Relaxed structures from a DFT study of the aqueous cleavage of the Si-F bond of Si(SiH3)3-F (a cluster model of silicon after a halogen's etch) by acid hydrolysis with H3O⁺; 3 further explicit waters

They can include metastable forms and fragments. Learned potentials proposed many of the starting structures.

The reactants' complex (1 F, 18 H, 4 O and 4 Si atoms, charge +1, singlet), relaxed in B3LYP-D4 in a continuum of water:
27
pbc="F F F"
Si 0.229 -2.462 -0.373
Si 0.096 -0.382 -1.469
Si -0.312 -0.671 -3.77
Si 2.022 0.924 -1.11
F -1.212 0.446 -0.848
O 1.569 -0.201 2.995
O -0.705 0.969 2.674
O -0.528 2.756 0.828
O -2.392 -0.647 1.591
H 0.528 -2.295 1.071
H -1.041 -3.216 -0.527
H 1.333 -3.224 -1.014
H 0.839 -1.412 -4.348
H -1.557 -1.453 -3.983
H -0.439 0.646 -4.447
H 2.312 1.078 0.338
H 3.155 0.216 -1.761
H 1.864 2.266 -1.726
H 1.528 -1.115 2.666
H 2.249 0.226 2.448
H -2.444 -0.332 0.672
H -1.381 0.303 2.291
H 0.198 0.499 2.777
H -3.295 -0.576 1.939
H -0.994 3.583 1.03
H -1.011 2.364 0.08
H -0.609 1.711 1.975

The products' complex (1 F, 18 H, 4 O and 4 Si atoms, charge +1, singlet), relaxed in B3LYP-D4 in a continuum of water:
27
pbc="F F F"
Si 0.089 0.958 -2.1
Si 1.4 0.106 -0.339
Si 2.681 1.829 0.624
Si 2.759 -1.656 -1.089
F -3.158 -1.652 -0.272
O -1.352 1.249 1.86
O -3.149 0.685 0.019
O 0.382 -0.557 0.848
O -1.029 -2.609 0.404
H -0.694 2.139 -1.651
H -0.856 -0.081 -2.587
H 0.971 1.372 -3.223
H 3.549 1.306 1.711
H 3.536 2.449 -0.422
H 1.785 2.873 1.192
H 1.933 -2.738 -1.687
H 3.69 -1.132 -2.121
H 3.55 -2.222 0.036
H -1.641 1.122 2.779
H -2.5 0.936 0.749
H -0.998 2.154 1.822
H -4.03 0.994 0.296
H -3.167 -0.448 -0.112
H -0.42 -1.796 0.619
H -0.226 0.084 1.303
H -1.133 -3.136 1.217
H -1.969 -2.228 0.125
